Relaxed structures from a DFT study of interstitial Ti in HfZrO4 (P21)

They can include metastable forms and reference structures, such as a clean host or a free molecule. Learned potentials proposed many of the starting structures, and made any amorphous part.

A periodic cell (Hf16O64TiZr16, charge +4), relaxed in r2SCAN:
97
Lattice="-0.0046 0 10.5321 10.0993 0 5.2652 -0.0023 10.1551 5.266" pbc="T T T"
Zr 1.141 2.525 2.447
Zr 3.872 0.007 2.626
O 2.785 3.073 3.473
O 0.162 1.245 3.788
O 5.126 1.247 3.785
O 0.22 6.335 3.834
O 0.151 3.792 4.07
O 2.743 0.53 4.313
O 5.026 3.679 4.663
O 2.683 6.039 4.713
Hf 3.61 2.138 5.217
Hf 1.059 5.1 5.497
O 2.274 3.452 5.997
O 2.276 8.487 5.99
O 7.408 3.269 6.091
O 4.999 1.241 6.413
O 9.94 1.257 6.42
O 4.853 6.327 6.425
O 2.403 0.957 6.805
O 7.321 0.639 7.042
O 5.25 3.889 7.224
O 7.341 5.937 7.152
O 2.099 5.774 7.254
Zr 1.182 2.546 7.663
Zr 1.207 7.592 7.693
Zr 6.239 7.634 7.689
Zr 6.448 2.358 7.781
Zr 3.858 5.035 8.062
Zr 8.964 5.12 8.057
O 2.924 8.298 8.514
O 2.824 3.194 8.608
O 7.936 8.392 8.594
O 7.754 3.525 8.816
O 0.174 1.25 9.034
O 5.221 6.35 9.011
O 5.127 1.325 9.068
O 0.156 6.335 9.107
O 5.287 8.926 9.196
O 0.14 3.781 9.295
O 0.175 8.843 9.284
O 2.705 0.587 9.505
O 7.783 0.926 9.602
O 7.967 5.933 9.768
O 2.784 5.873 9.902
O 4.743 3.995 9.962
Hf 3.938 7.754 10.229
Hf 3.61 2.158 10.309
Hf 8.946 7.661 10.308
Hf 8.916 2.538 10.358
Hf 6.267 0.043 10.629
Hf 6.474 5.026 10.63
Hf 0.951 5.083 10.59
Hf 1.124 10.053 10.647
Hf 6.286 10.121 10.598
O 2.33 3.506 11.208
O 2.261 8.373 11.229
O 7.279 8.361 11.202
O 7.237 3.277 11.303
Ti 3.695 4.934 11.325
O 4.938 6.362 11.479
O 9.938 1.233 11.649
O 4.931 1.335 11.649
O 9.856 6.371 11.732
O 4.898 8.857 11.812
O 9.872 3.791 11.934
O 9.957 8.884 11.865
O 2.374 1.021 12.047
O 7.271 0.777 12.339
O 7.207 5.807 12.389
O 4.898 4.017 12.486
O 2.429 5.684 12.527
Zr 1.275 7.595 13.014
Zr 6.234 7.587 12.956
Zr 6.258 2.476 13.065
Zr 3.924 10.114 13.178
Zr 8.857 5.103 13.33
Zr 8.947 10.08 13.269
O 2.976 8.306 13.81
O 7.936 8.292 13.846
O 7.819 3.353 13.962
Zr 3.811 4.864 14.121
O 5.255 6.309 14.43
O 0.239 8.861 14.515
O 5.303 8.933 14.492
O 7.858 0.815 14.952
O 7.917 5.803 15.121
Hf 8.915 2.491 15.574
Hf 8.891 7.592 15.623
Hf 3.941 7.7 15.617
Hf 1.119 10.105 15.895
Hf 6.312 5.001 16.152
O 7.312 8.481 16.466
O 9.996 6.36 17.001
O 4.91 8.918 17.092
O 9.972 3.815 17.182
O 9.986 8.853 17.18
Zr 8.923 10.13 18.498

A periodic cell (Hf16O64TiZr16, charge +2, atomic moments summing to 1.8 μB), relaxed in r2SCAN:
97
Lattice="-0.0046 0 10.5321 10.0993 0 5.2652 -0.0023 10.1551 5.266" pbc="T T T"
O 2.225 0.847 1.809
Zr 1.177 2.583 2.475
Zr 3.863 0.049 2.755
O 2.856 3.256 3.408
O 0.191 1.291 3.836
O 5.213 1.277 3.839
O 0.201 6.353 3.858
O 0.163 3.822 4.063
O 2.838 0.729 4.522
O 7.896 0.771 4.523
O 2.796 5.906 4.651
Hf 3.834 2.484 5.157
Hf 1.165 0.003 5.418
Hf 6.254 0 5.396
Hf 1.125 5.099 5.457
O 2.205 3.337 5.984
O 7.284 3.277 5.999
O 2.2 8.398 5.99
O 4.88 1.233 6.429
O 9.903 1.295 6.471
O 4.826 6.344 6.473
O 4.925 3.779 6.817
O 7.236 0.718 7.144
O 2.178 0.752 7.123
O 2.114 5.792 7.216
O 7.194 5.815 7.224
Zr 6.295 2.481 7.716
Zr 1.159 2.552 7.712
Zr 1.188 7.628 7.732
Zr 6.212 7.632 7.747
Zr 3.843 5.068 8.013
Zr 8.935 0.015 8.053
Zr 8.902 5.122 8.09
O 2.853 3.197 8.583
O 7.938 8.347 8.604
O 2.878 8.393 8.596
O 7.844 3.351 8.686
O 0.18 1.272 9.119
O 5.189 1.275 9.064
O 0.127 6.381 9.139
O 5.164 6.371 9.105
O 0.161 3.819 9.324
O 0.178 8.906 9.313
O 5.263 8.927 9.286
O 4.975 3.91 9.637
O 2.802 0.582 9.727
O 7.875 0.795 9.775
O 2.697 5.923 9.771
O 7.924 5.878 9.831
Hf 3.775 2.266 10.273
Hf 3.896 7.737 10.306
Hf 8.938 7.653 10.35
Hf 8.931 2.548 10.364
Hf 6.249 0 10.686
Hf 0.92 5.142 10.685
Hf 6.366 5.051 10.741
Ti 3.614 4.817 11.076
O 2.23 3.363 11.186
O 2.219 8.394 11.239
O 7.263 8.377 11.229
O 7.28 3.295 11.268
O 4.891 1.287 11.696
O 9.9 1.276 11.704
O 4.819 6.346 11.675
O 9.882 6.376 11.738
O 9.895 3.825 11.932
O 4.88 8.868 11.877
O 9.921 8.906 11.921
O 4.988 3.886 12.209
O 7.229 0.721 12.424
O 2.185 5.732 12.376
O 7.206 5.836 12.471
Zr 1.205 7.622 12.992
Zr 6.231 7.641 12.999
Zr 6.256 2.524 13.057
Zr 3.85 10.107 13.234
Zr 8.924 0 13.297
Zr 8.894 5.104 13.329
Zr 3.877 5.076 13.636
O 2.934 8.256 13.837
O 7.913 3.297 13.906
O 7.915 8.355 13.878
O 5.29 6.374 14.468
O 0.209 8.889 14.571
O 5.248 8.918 14.565
O 5.19 3.796 14.797
O 7.916 5.817 15.133
Hf 8.909 2.527 15.613
Hf 8.887 7.662 15.62
Hf 3.886 7.679 15.656
Hf 6.253 5.085 16.031
Hf 1.117 10.144 15.966
O 7.235 8.384 16.501
O 9.836 6.399 17.04
O 9.896 3.837 17.199
O 4.859 8.905 17.181
O 9.933 8.896 17.182

A periodic cell (Hf16O64TiZr16), relaxed in r2SCAN:
97
Lattice="-0.0046 0 10.5321 10.0993 0 5.2652 -0.0023 10.1551 5.266" pbc="T T T"
O 2.242 0.87 1.921
Zr 1.052 2.58 2.521
O 2.551 3.574 3.643
O 5.139 1.246 3.757
O 0.174 6.347 3.837
O 0.164 1.253 3.884
O 0.066 3.837 4.124
O 2.795 0.798 4.519
O 7.845 0.791 4.502
O 2.817 5.973 4.575
Hf 3.813 2.514 5.176
Hf 1.182 0.007 5.436
Hf 1.222 5.04 5.407
O 7.217 3.249 5.924
O 2.19 3.311 6.096
O 2.314 8.495 6.061
O 4.871 1.242 6.441
O 4.864 6.322 6.445
O 9.885 1.264 6.48
O 4.867 3.798 6.66
O 2.186 0.749 7.172
O 7.216 0.683 7.161
O 7.19 5.734 7.152
O 2.176 5.812 7.171
Zr 6.25 2.535 7.71
Zr 1.178 7.601 7.731
Zr 6.289 7.556 7.732
Zr 1.171 2.561 7.776
Zr 3.894 9.968 8.02
Zr 3.871 5.09 8.052
Zr 8.897 5.091 8.071
O 7.949 3.21 8.573
O 7.974 8.316 8.603
O 2.869 3.298 8.658
O 2.865 8.252 8.667
O 5.244 1.25 9.085
O 0.201 6.336 9.128
O 5.229 6.331 9.12
O 0.173 1.263 9.161
O 5.293 3.807 9.286
O 5.251 8.845 9.343
O 0.207 8.88 9.337
O 0.233 3.796 9.37
O 7.898 0.723 9.804
O 2.841 0.775 9.798
O 2.864 5.798 9.843
O 7.865 5.848 9.794
Hf 3.928 2.533 10.284
Hf 8.922 2.516 10.38
Hf 3.873 7.586 10.392
Hf 8.95 7.607 10.364
Hf 1.205 0.036 10.733
Hf 1.198 5.079 10.732
Hf 6.227 5.063 10.697
Hf 6.222 10.142 10.683
O 7.291 3.3 11.214
O 7.282 8.38 11.223
O 2.233 8.407 11.258
O 2.318 3.345 11.418
O 4.909 1.224 11.678
O 4.886 6.339 11.726
O 9.946 6.342 11.697
O 9.917 1.27 11.751
O 4.911 3.768 11.906
O 4.886 8.867 11.936
O 9.954 8.884 11.938
O 9.915 3.803 11.975
O 7.286 0.666 12.396
O 7.253 5.81 12.422
O 2.167 5.891 12.416
Ti 3.738 2.418 13.004
Zr 6.369 2.465 12.967
Zr 1.19 7.642 13.015
Zr 6.256 7.613 12.987
Zr 3.822 5.143 13.35
Zr 8.934 5.096 13.332
Zr 8.907 10.141 13.324
Zr 3.867 10.151 13.307
O 7.963 3.317 13.918
O 7.966 8.302 13.861
O 2.893 8.366 13.899
O 5.263 6.331 14.402
O 5.092 3.741 14.521
O 0.222 8.894 14.636
O 5.269 8.876 14.579
O 7.897 5.81 15.097
Hf 8.923 2.549 15.629
Hf 3.904 7.639 15.633
Hf 8.946 7.598 15.627
Hf 6.198 5.039 15.921
Hf 6.255 10.113 15.944
O 7.289 8.324 16.49
O 9.904 6.349 16.998
O 9.887 3.829 17.179
O 4.96 8.822 17.184
O 9.936 8.886 17.212
Zr 8.954 10.142 18.607

A periodic cell (Hf16O64TiZr16, charge +1, atomic moments summing to 0.9 μB), relaxed in r2SCAN:
97
Lattice="-0.0046 0 10.5321 10.0993 0 5.2652 -0.0023 10.1551 5.266" pbc="T T T"
O 2.205 0.805 1.929
Zr 1.006 2.572 2.469
O 2.688 3.474 3.503
O 5.012 1.343 3.635
O 0.158 1.257 3.873
O 0.172 6.352 3.863
O 0.115 3.835 4.079
O 7.809 0.805 4.49
O 2.802 0.742 4.561
O 2.83 5.915 4.586
Hf 3.844 2.528 5.154
Hf 1.163 0.007 5.434
Hf 1.181 5.063 5.423
O 7.219 3.271 5.928
O 2.164 3.281 5.99
O 2.269 8.465 6.045
O 4.887 1.235 6.365
O 9.864 1.267 6.457
O 4.849 6.338 6.469
O 4.842 3.791 6.667
O 2.153 0.743 7.171
O 7.219 0.683 7.163
O 2.151 5.799 7.172
O 7.19 5.766 7.178
Zr 6.256 2.539 7.686
Zr 1.139 2.556 7.725
Zr 1.147 7.6 7.729
Zr 6.273 7.584 7.74
Zr 3.869 5.121 8.043
Zr 8.895 5.099 8.066
Zr 3.83 9.926 8.074
O 7.952 3.23 8.566
O 2.849 3.305 8.562
O 7.948 8.335 8.626
O 2.856 8.192 8.678
O 5.191 1.253 8.982
O 0.143 1.268 9.134
O 0.194 6.336 9.142
O 5.235 6.35 9.148
O 0.215 3.801 9.333
O 5.283 3.815 9.277
O 0.202 8.879 9.331
O 5.23 8.875 9.362
O 2.812 0.75 9.761
O 7.874 0.758 9.794
O 7.87 5.839 9.816
O 2.876 5.764 9.858
Hf 3.887 2.516 10.136
Hf 8.909 2.54 10.355
Hf 3.867 7.57 10.412
Hf 8.949 7.613 10.36
Hf 1.172 0.029 10.703
Hf 1.186 5.068 10.711
Hf 6.219 5.074 10.698
Hf 6.26 10.101 10.711
O 7.247 3.303 11.195
O 7.28 8.366 11.245
O 2.256 3.249 11.306
O 2.225 8.393 11.274
O 4.915 1.269 11.55
O 9.883 1.275 11.731
O 9.914 6.352 11.724
O 4.867 6.331 11.766
O 9.893 3.817 11.934
O 4.892 8.847 11.948
O 9.93 8.891 11.925
O 4.817 3.788 11.96
O 7.234 0.684 12.408
O 2.165 5.827 12.439
O 7.221 5.798 12.442
Ti 3.612 2.318 12.764
Zr 6.321 2.495 12.95
Zr 1.175 7.628 13.006
Zr 6.263 7.618 13.016
Zr 8.918 5.097 13.337
Zr 3.835 10.113 13.262
Zr 8.908 10.148 13.329
Zr 3.861 5.215 13.39
O 7.942 3.309 13.887
O 2.894 8.312 13.893
O 7.956 8.324 13.884
O 5.255 6.377 14.428
O 5.152 3.822 14.594
O 0.211 8.897 14.614
O 5.242 8.891 14.594
O 7.891 5.825 15.1
Hf 8.903 2.56 15.6
Hf 8.941 7.602 15.64
Hf 3.886 7.653 15.654
Hf 6.203 5.061 15.945
Hf 6.247 10.12 15.927
O 7.274 8.34 16.504
O 9.913 6.352 17.007
O 9.86 3.84 17.144
O 4.925 8.849 17.201
O 9.918 8.884 17.208
Zr 8.922 10.153 18.585

A periodic cell (Hf16O64TiZr16, charge +1, atomic moments summing to 2.6 μB), relaxed in r2SCAN:
97
Lattice="-0.0046 0 10.5321 10.0993 0 5.2652 -0.0023 10.1551 5.266" pbc="T T T"
O 2.159 0.773 1.904
Zr 0.991 2.562 2.517
O 2.694 3.466 3.478
O 4.948 1.399 3.554
O 0.14 1.25 3.888
O 0.174 6.345 3.868
O 0.111 3.83 4.096
O 2.792 0.726 4.559
O 2.834 5.912 4.595
Hf 3.842 2.528 5.12
Hf 1.158 0.001 5.445
Hf 1.189 5.062 5.426
O 7.243 3.292 5.94
O 2.163 3.278 5.974
O 2.273 8.473 6.053
O 4.902 1.233 6.316
O 9.853 1.269 6.462
O 4.852 6.348 6.481
O 4.84 3.793 6.659
O 2.153 0.75 7.162
O 7.224 0.684 7.166
O 2.155 5.806 7.174
O 7.195 5.785 7.191
Zr 6.257 2.546 7.669
Zr 1.139 2.556 7.724
Zr 1.148 7.603 7.729
Zr 6.265 7.601 7.75
Zr 3.876 5.129 8.041
Zr 8.891 5.097 8.074
Zr 3.795 9.933 8.072
O 2.846 3.32 8.536
O 7.951 3.226 8.574
O 7.933 8.353 8.648
O 2.856 8.19 8.684
O 5.189 1.245 8.942
O 0.134 1.268 9.135
O 0.205 6.342 9.15
O 5.24 6.365 9.155
O 0.217 3.806 9.339
O 5.297 3.822 9.262
O 0.2 8.877 9.337
O 5.217 8.907 9.365
O 2.802 0.752 9.734
O 7.867 0.757 9.8
O 7.875 5.834 9.827
O 2.889 5.761 9.86
Hf 3.9 2.506 10.079
Hf 8.899 2.535 10.366
Hf 3.874 7.573 10.42
Hf 8.951 7.605 10.364
Hf 1.166 0.032 10.696
Hf 1.202 5.064 10.721
Hf 6.216 5.072 10.711
Hf 6.284 10.077 10.727
O 7.246 3.295 11.217
O 2.242 3.243 11.264
O 2.23 8.393 11.283
O 7.287 8.354 11.262
O 4.908 1.256 11.503
O 9.875 1.271 11.739
O 9.917 6.35 11.732
O 4.872 6.334 11.766
O 9.895 3.816 11.945
O 9.926 8.889 11.926
O 4.866 3.79 11.97
O 4.898 8.84 11.956
O 7.225 0.704 12.421
O 2.178 5.822 12.442
O 7.225 5.789 12.453
Ti 3.558 2.309 12.607
Zr 6.359 2.516 12.989
Zr 1.181 7.614 13.012
Zr 6.256 7.601 13.031
Zr 3.825 10.104 13.249
Zr 8.935 5.111 13.344
Zr 8.9 10.135 13.336
Zr 3.873 5.159 13.394
O 7.963 3.31 13.889
O 2.886 8.321 13.903
O 7.953 8.318 13.894
O 5.259 6.367 14.439
O 5.195 3.825 14.624
O 0.203 8.89 14.615
O 5.237 8.886 14.599
O 7.779 0.836 15.014
O 7.901 5.824 15.107
Hf 8.922 2.567 15.618
Hf 3.88 7.648 15.654
Hf 8.944 7.601 15.65
Hf 6.243 10.117 15.927
Hf 6.208 5.078 15.959
O 7.278 8.349 16.518
O 9.916 6.347 17.013
O 9.877 3.837 17.167
O 4.918 8.854 17.213
O 9.919 8.878 17.219
Zr 8.919 10.151 18.589

A periodic cell (Hf16O64TiZr16, charge +3, atomic moments summing to 0.9 μB), relaxed in r2SCAN:
97
Lattice="-0.0046 0 10.5321 10.0993 0 5.2652 -0.0023 10.1551 5.266" pbc="T T T"
Zr 1.158 2.547 2.447
Zr 3.883 0.018 2.65
O 2.802 3.143 3.445
O 0.18 1.258 3.787
O 5.155 1.252 3.784
O 0.201 6.341 3.845
O 0.167 3.8 4.065
O 2.76 0.605 4.333
O 5.015 3.731 4.581
O 2.73 5.994 4.687
Hf 3.657 2.239 5.191
Hf 1.101 5.106 5.479
O 2.252 3.427 6.004
O 2.254 8.454 5.986
O 7.376 3.267 6.055
O 4.981 1.241 6.395
O 9.941 1.262 6.428
O 4.839 6.332 6.447
O 2.377 0.934 6.855
O 7.31 0.653 7.054
O 5.185 3.863 7.154
O 7.285 5.894 7.177
O 2.112 5.778 7.251
Zr 1.179 2.556 7.678
Zr 1.21 7.596 7.707
Zr 6.226 7.62 7.702
Zr 6.419 2.38 7.757
Zr 3.856 5.035 8.078
Zr 8.933 5.124 8.07
O 2.912 8.339 8.535
O 2.837 3.176 8.61
O 7.938 8.369 8.593
O 7.779 3.476 8.783
O 5.197 6.357 9.042
O 0.184 1.252 9.052
O 5.132 1.306 9.052
O 0.155 6.354 9.128
O 5.283 8.924 9.211
O 0.171 3.8 9.321
O 0.178 8.864 9.288
O 2.722 0.555 9.538
O 7.812 0.89 9.635
O 7.945 5.9 9.802
O 4.792 3.961 9.916
O 2.757 5.902 9.877
Hf 3.934 7.738 10.245
Hf 3.632 2.141 10.304
Hf 8.938 7.641 10.322
Hf 8.953 2.534 10.35
Hf 6.269 0.018 10.629
Hf 6.284 10.13 10.601
Hf 6.458 4.979 10.706
Hf 0.957 5.132 10.652
Hf 1.146 10.079 10.652
O 2.334 3.473 11.211
O 2.263 8.398 11.23
O 7.277 8.367 11.203
O 7.303 3.252 11.299
Ti 3.685 4.891 11.284
O 4.941 1.311 11.646
O 4.898 6.359 11.555
O 9.942 1.24 11.66
O 9.88 6.371 11.736
O 4.901 8.86 11.817
O 9.889 3.802 11.936
O 9.951 8.884 11.881
O 2.371 1.001 12.075
O 7.276 0.73 12.346
O 5.06 3.967 12.421
O 7.23 5.824 12.415
O 2.239 5.714 12.461
Zr 1.258 7.582 12.998
Zr 6.232 7.598 12.96
Zr 6.294 2.462 13.061
Zr 3.903 10.105 13.165
Zr 8.887 5.104 13.342
Zr 8.949 10.1 13.277
O 2.968 8.283 13.803
O 7.93 8.316 13.848
O 7.866 3.345 13.948
Zr 3.837 4.934 13.879
O 5.277 6.325 14.445
O 0.221 8.863 14.535
O 5.291 8.921 14.499
O 7.866 0.817 14.962
O 7.909 5.81 15.119
Hf 8.929 2.511 15.583
Hf 8.883 7.61 15.613
Hf 3.926 7.677 15.62
Hf 1.113 10.099 15.908
Hf 6.266 5.02 16.111
O 7.284 8.441 16.469
O 9.9 6.377 17.013
O 4.894 8.908 17.105
O 9.957 3.818 17.194
O 9.982 8.866 17.174
Zr 8.934 10.122 18.516

A periodic cell (Hf16O64TiZr16, charge +4), relaxed in r2SCAN:
97
Lattice="-0.0046 0 10.5321 10.0993 0 5.2652 -0.0023 10.1551 5.266" pbc="T T T"
O 2.302 0.879 2.059
Zr 1.117 2.61 2.435
Zr 3.97 0.006 2.841
O 2.843 3.303 3.33
O 0.174 1.234 3.794
O 5.271 1.271 3.845
O 0.085 6.383 3.784
O 0.161 3.833 3.952
O 2.892 0.716 4.617
Hf 3.842 2.499 5.041
Hf 1.124 5.101 5.295
O 7.238 3.242 5.912
O 2.171 3.288 5.859
O 2.297 8.209 6.134
Hf 1.206 9.932 6.133
O 4.88 1.248 6.42
O 4.816 6.309 6.392
O 9.876 1.219 6.462
O 4.867 3.758 6.609
O 2.186 5.613 7.012
O 7.254 5.894 6.998
O 7.185 0.694 7.178
O 2.237 0.772 7.223
O 0.001 8.774 7.201
Zr 1.117 2.684 7.571
Zr 6.255 2.521 7.701
Zr 6.217 7.581 7.721
Zr 1.372 7.279 7.908
Zr 3.881 4.974 7.995
Zr 8.858 5.097 7.981
O 2.83 3.225 8.576
O 7.897 3.317 8.557
O 7.943 8.293 8.637
O 2.836 8.468 8.665
O 0.079 1.264 8.834
O 5.169 6.295 9.046
O 5.141 1.258 9.113
O 0.017 6.258 9.073
O 0.152 3.749 9.201
O 5.177 3.767 9.281
O 5.293 8.85 9.318
O 2.621 5.999 9.534
O 7.818 5.846 9.726
O 7.786 0.839 9.785
O 2.561 0.641 9.876
Hf 3.784 2.512 10.344
Hf 8.909 2.536 10.296
Hf 3.867 7.602 10.294
Hf 8.873 7.54 10.379
Hf 1.087 5.011 10.559
Hf 6.18 5.037 10.603
Hf 6.167 0.019 10.671
Hf 1.183 10.094 10.691
Hf 6.272 10.15 10.677
O 2.105 3.234 11.142
O 7.234 3.317 11.191
O 2.267 8.287 11.262
O 7.344 8.415 11.294
O 9.918 1.26 11.591
O 4.812 6.309 11.648
O 4.788 1.24 11.676
O 9.938 6.333 11.666
O 4.799 3.771 11.834
O 9.853 3.837 11.781
O 4.919 8.839 11.891
O 2.234 5.595 12.2
O 7.176 5.801 12.331
O 7.112 0.811 12.365
O 0.306 9.09 12.528
Zr 6.192 2.578 12.923
Zr 6.228 7.549 12.949
Zr 1.405 7.234 12.96
Zr 8.822 5.019 13.215
Zr 4.094 10.148 13.195
Zr 3.904 5.006 13.261
Zr 8.824 10.103 13.456
O 7.895 3.224 13.828
O 2.717 8.572 13.883
Ti 1.332 10.023 13.92
O 7.784 8.322 13.965
O 5.161 6.327 14.351
O 5.202 3.795 14.515
O 5.182 8.872 14.563
O 2.637 6.072 14.759
O 7.897 0.716 15.014
O 7.762 5.755 14.95
O 10.035 8.861 15.033
O 0.152 9.04 15.06
Hf 8.899 2.483 15.563
Hf 8.729 7.443 15.608
Hf 3.881 7.597 15.604
Hf 6.164 5.004 15.904
O 7.445 8.589 16.671
O 9.958 6.403 16.941
O 9.839 3.833 17.081
O 4.921 8.849 17.184
Zr 8.637 10.081 18.476

A periodic cell (Hf16O64TiZr16, charge +3, atomic moments summing to 0.9 μB), relaxed in r2SCAN:
97
Lattice="-0.0046 0 10.5321 10.0993 0 5.2652 -0.0023 10.1551 5.266" pbc="T T T"
O 2.3 0.945 1.895
Zr 0.934 2.599 2.515
O 4.763 1.452 3.304
O 2.748 3.361 3.32
O 0.132 1.26 3.855
O 0.161 6.332 3.891
O 0.135 3.822 4.067
O 2.772 0.672 4.519
O 2.838 5.879 4.624
Hf 3.83 2.488 5.077
Hf 1.156 0.003 5.46
Hf 1.182 5.056 5.45
O 2.14 3.272 5.898
O 7.281 3.348 5.964
O 5.008 1.23 6.104
O 2.382 8.615 6.247
O 9.924 1.278 6.457
O 4.85 6.37 6.533
O 4.838 3.785 6.703
O 7.306 0.717 7.099
O 2.171 0.836 7.118
O 2.167 5.838 7.172
O 7.203 5.835 7.207
Zr 6.261 2.515 7.623
Zr 1.091 2.566 7.683
Zr 1.113 7.561 7.763
Zr 6.271 7.627 7.781
Zr 3.894 5.142 8.066
Zr 8.863 5.098 8.078
Zr 3.645 9.778 8.068
O 2.765 3.39 8.475
O 7.926 3.258 8.594
O 5.049 1.207 8.692
O 7.897 8.415 8.734
O 2.801 8.134 8.799
O 0.101 1.257 9.121
O 0.202 6.33 9.18
O 5.267 6.376 9.208
O 0.206 3.801 9.348
O 5.251 3.787 9.311
O 0.207 8.87 9.37
O 5.168 8.942 9.365
O 2.74 0.671 9.668
O 7.821 0.806 9.75
Hf 3.822 2.393 9.858
O 2.9 5.774 9.891
O 7.877 5.817 9.856
Hf 8.873 2.55 10.351
Hf 8.955 7.576 10.388
Hf 3.911 7.558 10.476
Hf 1.149 0.016 10.698
Hf 6.214 5.041 10.736
Hf 1.222 5.053 10.704
Hf 6.355 10.019 10.715
O 2.276 3.227 11.21
O 4.975 1.371 11.307
O 7.236 3.278 11.27
O 7.34 8.328 11.329
O 2.354 8.51 11.438
O 9.85 1.26 11.713
O 4.865 6.305 11.825
O 9.914 6.35 11.768
O 9.871 3.825 11.923
O 9.958 8.886 11.943
O 4.976 8.809 11.972
O 4.905 3.811 12.143
O 7.237 0.668 12.386
Ti 3.671 2.382 12.437
O 2.185 5.803 12.459
O 7.221 5.786 12.468
Zr 6.458 2.43 13.036
Zr 1.163 7.563 13.031
Zr 6.293 7.579 13.08
Zr 3.716 9.944 13.159
Zr 8.904 10.124 13.344
Zr 8.921 5.116 13.365
Zr 3.893 5.22 13.45
O 7.975 3.347 13.91
O 2.851 8.242 13.998
O 7.947 8.356 13.95
O 5.259 6.383 14.499
O 0.213 8.877 14.643
O 5.206 8.881 14.626
O 5.172 3.816 14.693
O 7.67 0.955 14.909
O 7.881 5.853 15.109
Hf 8.917 2.575 15.616
Hf 8.94 7.587 15.683
Hf 3.898 7.657 15.716
Hf 6.262 10.095 15.908
Hf 6.197 5.073 15.992
O 7.298 8.363 16.562
O 9.935 6.334 17.023
O 9.882 3.833 17.176
O 4.944 8.906 17.246
O 9.946 8.859 17.244
Zr 8.928 10.132 18.581

A periodic cell (Hf16O64TiZr16, charge +2, atomic moments summing to 1.8 μB), relaxed in r2SCAN:
97
Lattice="-0.0046 0 10.5321 10.0993 0 5.2652 -0.0023 10.1551 5.266" pbc="T T T"
O 2.154 0.651 1.886
Zr 1.221 2.437 2.562
O 2.886 3.269 3.376
O 0.136 1.177 3.841
O 5.218 1.233 3.844
O 0.208 6.292 3.86
O 0.136 3.728 4.226
O 7.858 0.712 4.54
O 2.803 0.751 4.5
O 2.889 5.79 4.577
Hf 3.877 2.51 5.092
Hf 1.204 5.026 5.397
O 2.212 8.397 5.946
O 2.241 3.218 5.978
O 7.282 3.281 6.009
O 4.842 1.236 6.46
O 9.909 1.239 6.457
O 4.915 6.344 6.465
O 4.905 3.777 6.673
O 0.105 3.899 6.995
O 2.194 0.537 7.097
O 2.332 5.898 7.102
O 7.189 0.68 7.164
O 7.192 5.751 7.224
Zr 1.253 2.246 7.73
Zr 6.243 2.488 7.726
Zr 6.263 7.629 7.719
Zr 1.171 7.71 7.668
Zr 8.885 5.046 8.128
Zr 4.118 5.107 8.053
Zr 3.863 10.122 8.051
Ti 1.438 4.798 8.421
O 7.904 3.202 8.644
O 2.852 3.353 8.601
O 2.878 8.311 8.613
O 7.952 8.295 8.612
O 0.109 1.204 9.115
O 5.207 1.254 9.138
O 0.21 6.277 9.055
O 5.295 6.358 9.179
O 5.27 3.793 9.341
O 0.181 8.819 9.281
O 5.224 8.861 9.313
O 0.134 3.772 9.578
O 2.743 0.867 9.71
O 7.849 0.707 9.794
O 2.806 5.736 9.775
O 7.913 5.799 9.865
Hf 8.852 2.424 10.338
Hf 3.874 2.542 10.371
Hf 3.846 7.584 10.358
Hf 8.939 7.577 10.372
Hf 1.163 10.074 10.636
Hf 1.155 0.002 10.665
Hf 6.236 5.075 10.73
Hf 6.198 10.113 10.674
Hf 1.169 5 11.004
O 2.155 8.27 11.2
O 7.249 8.341 11.227
O 2.251 3.254 11.336
O 7.379 3.36 11.335
O 4.824 1.252 11.711
O 9.929 1.257 11.699
O 4.826 6.315 11.729
O 9.971 6.334 11.706
O 4.916 3.778 11.939
O 4.835 8.852 11.907
O 9.89 8.883 11.888
O 7.205 0.71 12.411
O 7.18 5.829 12.447
O 2.21 5.832 12.53
Zr 6.215 2.501 13.018
Zr 1.166 7.639 13.022
Zr 6.209 7.628 12.984
Zr 8.76 5.006 13.342
Zr 3.899 10.112 13.329
Zr 8.872 10.108 13.292
Zr 3.912 5.064 13.355
O 7.91 3.212 13.921
O 2.886 8.325 13.895
O 7.925 8.291 13.877
O 5.256 6.333 14.401
O 5.261 3.782 14.608
O 0.192 8.851 14.582
O 5.23 8.87 14.585
O 7.909 5.798 15.115
Hf 3.861 7.578 15.628
Hf 8.924 7.576 15.622
Hf 8.89 2.47 15.678
Hf 6.244 5.051 15.97
Hf 6.186 10.122 15.962
O 7.271 8.346 16.498
O 9.862 6.322 17.047
O 4.871 8.863 17.184
O 9.9 8.871 17.167
O 9.974 3.753 17.408
Zr 8.868 10.105 18.578
